Relaxed structures from a DFT study of B in place of Al at the 180° domain wall on (10-10) in wurtzite AlN

They can include metastable forms and reference structures, such as a clean host or a free molecule. Learned potentials proposed many of the starting structures, and made any amorphous part.

The defect with the wall at one place (Al107BN108), relaxed in r2SCAN+rVV10:
216
Lattice="9.9454 0 0 0 9.3111 0 -0.0006 1.5534 24.2525" pbc="T T T"
N 2.72 2.243 0.942
Al 4.641 2.243 0.948
N 7.694 2.243 0.944
N 2.72 5.345 0.943
Al 4.641 5.345 0.948
N 7.694 5.345 0.944
N 2.72 8.45 0.941
Al 4.641 8.45 0.947
N 7.694 8.45 0.943
Al 9.614 2.243 0.952
Al 9.614 5.345 0.952
Al 9.614 8.45 0.95
N 0.251 0.69 1.824
Al 2.14 0.69 1.81
N 5.224 0.69 1.819
Al 7.113 0.69 1.81
N 0.251 3.794 1.828
Al 2.14 3.794 1.812
N 5.224 3.794 1.821
Al 7.114 3.794 1.812
N 0.251 6.898 1.824
Al 2.14 6.898 1.81
N 5.224 6.898 1.819
Al 7.113 6.898 1.81
N 2.732 0.69 3.61
Al 4.628 0.69 3.616
N 7.705 0.69 3.611
Al 9.601 0.689 3.622
N 2.73 3.794 3.614
Al 4.628 3.794 3.618
N 7.705 3.794 3.614
Al 9.601 3.794 3.628
N 2.731 6.898 3.61
Al 4.628 6.898 3.616
N 7.705 6.898 3.611
Al 9.6 6.899 3.622
N 0.246 2.238 4.522
Al 2.146 2.24 4.511
N 5.219 2.241 4.51
Al 7.12 2.241 4.51
Al 2.146 5.348 4.511
N 5.219 5.347 4.51
Al 7.12 5.347 4.51
N 0.246 5.35 4.522
N 0.245 8.45 4.52
Al 2.146 8.45 4.509
N 5.22 8.45 4.508
Al 7.119 8.45 4.509
N 2.732 2.238 6.307
Al 4.632 2.24 6.305
N 7.709 2.239 6.305
Al 9.607 2.233 6.322
Al 4.632 5.348 6.305
N 7.709 5.349 6.305
N 2.732 5.35 6.307
Al 9.607 5.355 6.322
N 2.735 8.45 6.301
Al 4.633 8.45 6.302
N 7.706 8.45 6.304
Al 9.604 8.45 6.318
N 0.248 0.675 7.238
Al 2.147 0.684 7.207
N 5.221 0.689 7.201
Al 7.12 0.689 7.204
N 0.249 3.794 7.203
Al 2.146 3.794 7.198
N 5.222 3.794 7.194
Al 7.121 3.794 7.196
N 0.248 6.913 7.238
Al 2.147 6.904 7.207
N 5.221 6.9 7.201
Al 7.12 6.899 7.204
N 2.73 0.673 9.002
Al 4.641 0.679 8.998
N 7.715 0.694 8.994
Al 9.606 0.676 9.048
N 2.739 3.794 8.989
Al 4.637 3.794 8.988
N 7.708 3.794 8.99
Al 9.608 3.794 8.995
N 2.73 6.916 9.002
Al 4.641 6.91 8.998
N 7.715 6.895 8.994
Al 9.606 6.912 9.048
N 0.259 2.245 9.882
Al 2.15 2.24 9.876
N 5.219 2.241 9.879
Al 7.115 2.242 9.879
N 0.259 5.343 9.882
Al 2.15 5.349 9.876
N 5.219 5.348 9.879
Al 7.115 5.346 9.879
Al 2.111 8.45 9.919
N 5.27 8.45 9.892
Al 7.177 8.45 9.9
N 0.187 8.45 10.079
N 2.735 2.224 11.675
Al 4.638 2.228 11.68
N 7.728 2.245 11.667
Al 9.607 2.203 11.664
N 7.728 5.344 11.667
N 2.735 5.365 11.675
Al 4.638 5.361 11.68
Al 9.608 5.386 11.664
N 2.785 8.45 11.665
Al 4.656 8.45 11.675
N 7.93 8.45 11.67
B 9.573 8.45 11.668
N 0.17 7.076 12.438
N 0.17 9.824 12.438
N 0.242 3.794 12.523
Al 2.164 3.794 12.528
N 5.208 3.794 12.529
Al 7.136 3.794 12.531
Al 2.116 6.937 12.499
N 5.278 6.91 12.517
Al 7.214 6.917 12.531
Al 2.116 9.963 12.499
N 5.277 9.989 12.517
Al 7.214 9.982 12.531
Al 0.336 3.795 14.4
N 2.255 3.795 14.403
Al 5.298 3.795 14.406
N 7.218 3.795 14.409
Al 0.288 6.936 14.361
N 2.21 6.9 14.372
Al 5.329 6.903 14.394
N 7.245 6.903 14.413
Al 0.288 9.965 14.361
N 2.21 10.001 14.372
Al 5.329 9.998 14.394
N 7.245 9.998 14.413
Al 2.822 2.231 15.248
N 9.694 2.23 15.245
Al 2.822 5.358 15.248
N 9.694 5.359 15.246
Al 2.815 8.45 15.24
N 4.716 2.232 15.263
Al 7.807 2.246 15.268
Al 7.807 5.344 15.268
N 4.716 5.358 15.263
N 4.713 8.45 15.259
Al 7.806 8.45 15.286
N 9.683 8.45 15.288
Al 0.345 2.236 17.052
N 2.24 2.239 17.052
Al 5.314 2.241 17.063
N 7.212 2.243 17.064
Al 5.314 5.349 17.063
N 7.212 5.347 17.064
Al 0.345 5.354 17.052
N 2.24 5.351 17.052
Al 0.348 8.45 17.069
N 2.243 8.451 17.051
Al 5.307 8.45 17.064
N 7.204 8.451 17.074
Al 2.824 3.795 17.946
N 9.701 3.795 17.943
N 4.725 3.795 17.953
Al 7.8 3.795 17.957
Al 2.826 6.899 17.953
N 4.724 6.899 17.959
Al 7.798 6.899 17.962
N 9.698 6.898 17.959
Al 2.826 10.002 17.953
N 4.724 10.003 17.96
Al 7.798 10.003 17.962
N 9.698 10.003 17.959
Al 0.341 3.795 19.746
N 2.241 3.795 19.745
Al 5.313 3.795 19.752
N 7.214 3.795 19.753
Al 0.341 6.898 19.755
N 2.24 6.899 19.75
Al 5.313 6.899 19.756
N 7.213 6.899 19.757
Al 0.341 10.004 19.755
N 2.24 10.002 19.75
Al 5.313 10.003 19.756
N 7.213 10.003 19.757
Al 2.831 2.244 20.642
Al 7.804 2.244 20.647
Al 2.831 5.346 20.642
Al 7.804 5.346 20.647
Al 2.831 8.451 20.645
Al 7.804 8.451 20.648
N 4.727 2.244 20.651
N 9.701 2.245 20.65
N 4.727 5.346 20.651
N 9.701 5.345 20.65
N 4.727 8.451 20.653
N 9.7 8.451 20.652
N 2.235 2.244 22.44
N 7.208 2.244 22.444
N 2.235 5.347 22.44
N 7.208 5.347 22.444
N 2.235 8.451 22.442
N 7.208 8.451 22.445
Al 0.346 2.245 22.453
Al 5.319 2.244 22.453
Al 0.346 5.346 22.453
Al 5.319 5.347 22.453
Al 0.346 8.451 22.454
Al 5.319 8.451 22.454
Al 2.817 3.796 23.314
N 4.738 3.796 23.32
Al 7.791 3.796 23.317
N 9.712 3.796 23.323
Al 2.817 6.898 23.314
N 4.738 6.899 23.32
Al 7.791 6.899 23.316
N 9.712 6.898 23.323
Al 2.817 10.003 23.313
N 4.738 10.003 23.32
Al 7.791 10.003 23.315
N 9.712 10.004 23.321

The defect with the wall at one place (Al107BN108), relaxed in r2SCAN+rVV10:
216
Lattice="9.9454 0 0 0 9.3111 0 -0.0006 1.5534 24.2525" pbc="T T T"
N 2.719 2.243 0.943
Al 4.64 2.242 0.95
N 7.693 2.242 0.944
N 2.719 5.345 0.943
Al 4.64 5.345 0.949
N 7.693 5.345 0.943
N 2.719 8.45 0.942
Al 4.64 8.45 0.948
N 7.693 8.45 0.942
Al 9.614 8.45 0.95
Al 9.614 2.243 0.952
Al 9.614 5.345 0.952
N 0.25 0.69 1.824
Al 2.139 0.69 1.81
N 5.223 0.69 1.82
Al 7.113 0.69 1.809
N 0.25 3.794 1.828
Al 2.139 3.794 1.813
N 5.223 3.794 1.822
Al 7.113 3.794 1.812
N 0.25 6.898 1.823
Al 2.139 6.898 1.81
N 5.223 6.898 1.819
Al 7.113 6.898 1.809
N 2.729 0.69 3.611
Al 4.626 0.69 3.616
N 7.703 0.69 3.61
Al 9.598 0.689 3.621
N 2.728 3.794 3.615
Al 4.626 3.794 3.619
N 7.703 3.794 3.613
Al 9.6 3.794 3.628
N 2.729 6.898 3.61
Al 4.626 6.898 3.616
N 7.703 6.898 3.61
Al 9.598 6.899 3.621
N 0.244 2.237 4.522
Al 2.143 2.24 4.511
N 5.217 2.241 4.51
Al 7.118 2.241 4.509
Al 2.143 5.348 4.511
N 5.217 5.347 4.51
Al 7.118 5.347 4.509
N 0.244 5.351 4.522
N 0.243 8.45 4.52
Al 2.143 8.45 4.509
N 5.217 8.45 4.508
Al 7.117 8.449 4.508
N 2.728 2.238 6.308
Al 4.628 2.24 6.305
N 7.705 2.239 6.304
Al 9.604 2.233 6.321
Al 4.628 5.349 6.305
N 7.705 5.349 6.303
N 2.728 5.351 6.308
Al 9.604 5.356 6.321
N 2.732 8.45 6.302
Al 4.629 8.45 6.302
N 7.703 8.45 6.303
Al 9.6 8.45 6.318
N 0.244 0.675 7.239
Al 2.143 0.684 7.209
N 5.217 0.688 7.202
Al 7.117 0.689 7.202
N 0.245 3.794 7.201
Al 2.142 3.794 7.199
N 5.218 3.794 7.195
Al 7.117 3.794 7.194
N 0.244 6.913 7.239
Al 2.143 6.905 7.209
N 5.217 6.9 7.202
Al 7.117 6.9 7.202
N 2.725 0.672 9.003
Al 4.635 0.678 8.998
N 7.71 0.694 8.991
Al 9.6 0.676 9.047
N 2.735 3.794 8.99
Al 4.631 3.794 8.987
N 7.703 3.794 8.986
Al 9.602 3.794 8.991
N 2.725 6.916 9.003
Al 4.636 6.91 8.998
N 7.71 6.894 8.991
Al 9.6 6.912 9.047
N 0.254 2.246 9.879
Al 2.147 2.24 9.881
N 5.214 2.241 9.88
Al 7.113 2.243 9.879
N 0.254 5.343 9.879
Al 2.147 5.349 9.881
N 5.214 5.348 9.881
Al 7.113 5.346 9.879
Al 2.108 8.45 9.927
N 5.268 8.45 9.895
Al 7.178 8.45 9.901
N 0.18 8.45 10.086
N 2.723 2.226 11.679
Al 4.636 2.23 11.676
N 7.714 2.245 11.665
Al 9.605 2.204 11.655
N 7.714 5.344 11.665
N 2.723 5.363 11.679
Al 4.636 5.359 11.676
Al 9.605 5.385 11.655
N 2.775 8.45 11.669
Al 4.653 8.45 11.67
N 7.915 8.45 11.668
B 9.574 8.45 11.664
N 0.245 3.794 12.544
Al 2.105 6.938 12.531
Al 7.18 6.916 12.545
N 0.18 7.07 12.456
N 0.18 9.83 12.456
Al 2.105 9.962 12.531
Al 7.18 9.984 12.545
Al 2.143 3.795 12.553
N 5.218 3.795 12.557
Al 7.117 3.795 12.553
N 5.27 6.91 12.552
N 5.27 9.99 12.552
N 2.744 3.795 14.343
N 7.712 3.795 14.347
Al 9.6 3.795 14.34
N 2.735 6.904 14.321
Al 4.634 6.902 14.34
Al 9.599 6.939 14.312
N 2.736 9.997 14.321
Al 4.634 9.998 14.34
Al 9.599 9.961 14.312
Al 4.63 3.795 14.356
N 7.718 6.904 14.351
N 7.718 9.996 14.351
N 0.24 2.222 15.173
Al 2.161 2.237 15.195
N 5.208 2.238 15.214
Al 7.131 2.239 15.21
N 0.24 5.367 15.173
Al 2.161 5.353 15.195
N 5.208 5.351 15.214
Al 7.131 5.351 15.21
N 0.247 8.45 15.218
Al 2.163 8.45 15.208
N 5.202 8.45 15.22
Al 7.123 8.45 15.217
Al 0.328 2.235 17.069
N 2.248 2.24 17.076
Al 5.305 2.242 17.094
N 7.225 2.242 17.089
N 2.248 5.349 17.076
Al 5.305 5.348 17.094
N 7.225 5.348 17.089
Al 0.328 5.354 17.069
Al 0.336 8.45 17.092
N 2.257 8.45 17.088
Al 5.3 8.45 17.099
N 7.22 8.45 17.094
Al 2.829 3.795 17.942
Al 7.808 3.795 17.949
N 9.697 3.795 17.941
N 4.719 3.795 17.961
Al 2.833 6.896 17.951
N 4.721 6.897 17.967
Al 7.806 6.899 17.954
N 9.695 6.898 17.959
Al 2.833 10.004 17.951
N 4.721 10.004 17.967
Al 7.806 10.002 17.954
N 9.695 10.003 17.959
Al 0.345 3.795 19.748
N 2.242 3.795 19.746
Al 5.318 3.795 19.759
N 7.216 3.795 19.751
Al 0.345 6.897 19.758
N 2.242 6.898 19.752
Al 5.318 6.898 19.763
N 7.216 6.899 19.755
Al 0.346 10.004 19.758
N 2.242 10.003 19.752
Al 5.318 10.003 19.764
N 7.216 10.003 19.756
Al 2.831 2.245 20.643
Al 7.805 2.244 20.645
N 9.702 2.246 20.648
Al 2.831 5.346 20.643
Al 7.805 5.346 20.645
N 9.702 5.345 20.648
Al 2.832 8.45 20.644
Al 7.805 8.45 20.646
N 4.729 2.244 20.653
N 4.729 5.346 20.654
N 4.729 8.45 20.654
N 9.703 8.45 20.651
N 2.236 2.244 22.441
N 7.209 2.244 22.443
N 2.236 5.346 22.441
N 7.209 5.347 22.443
N 2.236 8.45 22.442
N 7.209 8.45 22.444
Al 0.347 2.245 22.452
Al 5.32 2.244 22.455
Al 0.347 5.346 22.453
Al 5.32 5.346 22.455
Al 0.347 8.45 22.454
Al 5.32 8.45 22.456
Al 2.818 3.796 23.314
N 4.739 3.795 23.322
Al 7.792 3.795 23.316
N 9.712 3.796 23.322
Al 2.818 6.898 23.314
N 4.739 6.898 23.321
Al 7.792 6.898 23.315
N 9.713 6.898 23.322
Al 2.818 10.003 23.313
N 4.739 10.003 23.321
Al 7.791 10.003 23.314
N 9.712 10.003 23.32
